Relaxed surfaces of NbPO5 (C2/c)

Miller indices refer to the conventional cell with roughly a = 14.8 Å, b = 4.4 Å, c = 9.4 Å, beta = 92.1°. A slab's termination, or an adsorbate's site, needn't be the most stable one. Unless it was free, the lattice is the bulk crystal's, which may come from another functional.

A (10-1) slab (12 Nb, 60 O and 12 P atoms), relaxed in r2SCAN:
84
Lattice="4.5148 0 0 0 17.6272 0 0 0 28.0645" pbc="T T F"
O 1.241 4.947 7.165
O 1.016 13.761 7.165
O 2.894 3.655 8.777
Nb 1.511 5.164 8.804
O 0.266 6.68 8.838
O 3.878 12.469 8.777
Nb 0.746 13.977 8.804
O 1.991 15.494 8.838
O 2.563 6.759 9.558
O 4.21 15.573 9.558
O 0.166 1.913 9.679
O 2.091 10.727 9.679
P 3.741 3.135 9.95
P 3.937 7.291 9.942
P 3.031 11.949 9.95
P 2.835 16.104 9.942
O 2.5 -0.001 9.966
O 4.272 8.813 9.966
O 0.261 4.27 10.189
O 1.997 13.083 10.189
O 2.758 2.681 11.025
O 4.014 11.495 11.025
Nb 1.254 1.11 11.115
Nb 1.003 9.923 11.115
O 4.201 6.859 11.405
O 2.571 15.672 11.405
O 2.151 8.514 11.465
O 0.106 17.328 11.465
O 0.495 1.953 12.653
O 1.762 10.767 12.653
O 2.207 0.437 12.925
O 1.935 6.133 12.913
O 0.05 9.251 12.925
O 0.323 14.946 12.913
Nb 3.228 7.719 12.956
Nb 3.544 16.533 12.956
O 4.508 4.527 13.773
O 2.264 13.341 13.773
P 1.129 1.295 14.032
P 0.964 5.702 14.032
O 2.197 8.801 14.002
P 1.129 10.109 14.032
P 1.293 14.516 14.032
O 0.06 17.615 14.002
O 2.197 2.603 14.063
O 0.06 11.416 14.063
O 4.508 6.877 14.292
O 2.264 15.69 14.292
O 0.05 2.153 15.139
Nb 3.228 3.685 15.109
O 2.207 10.967 15.139
Nb 3.544 12.498 15.109
O 1.935 5.271 15.151
O 0.323 14.085 15.151
O 1.762 0.637 15.411
O 0.495 9.451 15.411
O 2.151 2.889 16.6
O 0.106 11.703 16.6
O 4.201 4.545 16.66
O 2.571 13.359 16.66
Nb 1.003 1.481 16.949
Nb 1.254 10.294 16.949
O 2.758 8.723 17.04
O 4.014 17.536 17.04
O 0.261 7.134 17.875
O 1.997 15.948 17.875
O 4.272 2.591 18.098
P 3.937 4.113 18.122
P 3.741 8.268 18.115
O 2.5 11.404 18.098
P 2.835 12.927 18.122
P 3.031 17.082 18.115
O 2.091 0.677 18.385
O 0.166 9.491 18.385
O 2.563 4.644 18.507
O 4.21 13.458 18.507
O 0.266 4.724 19.226
O 1.991 13.537 19.226
Nb 1.511 6.24 19.26
O 2.894 7.748 19.287
Nb 0.746 15.054 19.26
O 3.878 16.562 19.287
O 1.241 6.457 20.9
O 1.016 15.27 20.9

A (101) slab (12 Nb, 60 O and 12 P atoms), relaxed in r2SCAN:
84
Lattice="4.5148 0 0 0 17.9752 0 0 0 27.9621" pbc="T T F"
O 1.676 2.133 7.157
O 0.581 11.12 7.157
O 2.591 0.223 8.785
Nb 1.287 1.899 8.774
O 4.335 3.354 8.812
O 4.181 9.211 8.785
Nb 0.97 10.886 8.774
O 2.438 12.342 8.812
O 0.469 0.262 9.733
O 1.788 9.249 9.733
O 0.428 6.95 9.832
O 1.829 15.937 9.832
O 2.514 5.036 9.889
P 0.444 8.476 9.877
O 4.258 14.024 9.889
P 1.813 17.464 9.877
P 3.461 3.825 9.999
P 3.312 12.812 9.999
O 2.478 2.64 10.214
O 4.294 11.628 10.214
O 4.477 4.154 11.105
O 2.295 13.141 11.105
O 4.397 8.853 11.299
O 2.375 17.841 11.299
Nb 1.226 5.739 11.369
Nb 1.031 14.726 11.369
O 2.175 7.395 11.555
O 0.083 16.383 11.555
O 4.349 6.416 12.727
Nb 3.254 8.329 12.743
O 2.423 15.404 12.727
Nb 3.518 17.317 12.743
O 0.184 0.937 12.809
O 2.243 5.171 12.771
O 2.074 9.924 12.809
O 0.014 14.159 12.771
O 2.072 2.425 13.836
O 0.186 11.413 13.836
O 4.128 4.242 13.856
O 2.644 13.23 13.856
P 1.175 1.204 13.981
P 3.386 5.698 13.981
P 1.083 10.192 13.981
P 3.386 14.686 13.981
O 2.644 7.154 14.106
O 0.186 8.971 14.126
O 4.128 16.142 14.106
O 2.072 17.959 14.126
O 0.184 1.472 15.153
Nb 3.518 3.067 15.219
O 2.423 4.98 15.235
O 0.014 6.226 15.191
O 2.074 10.46 15.153
Nb 3.254 12.055 15.219
O 4.349 13.968 15.235
O 2.243 15.213 15.191
O 0.083 4.001 16.407
O 2.175 12.989 16.407
Nb 1.031 5.658 16.593
Nb 1.226 14.646 16.593
O 2.375 2.544 16.663
O 4.397 11.531 16.663
O 2.295 7.243 16.857
O 4.477 16.231 16.857
O 4.294 8.756 17.748
O 2.478 17.744 17.748
P 3.312 7.572 17.963
P 3.461 16.559 17.963
P 1.813 2.92 18.085
O 1.829 4.447 18.13
O 4.258 6.36 18.073
P 0.444 11.908 18.085
O 0.428 13.434 18.13
O 2.514 15.348 18.073
O 0.469 2.147 18.229
O 1.788 11.135 18.229
O 2.438 8.042 19.15
O 4.335 17.03 19.15
Nb 1.287 0.51 19.188
O 2.591 2.186 19.177
Nb 0.97 9.498 19.188
O 4.181 11.174 19.177
O 1.676 0.276 20.805
O 0.581 9.264 20.805
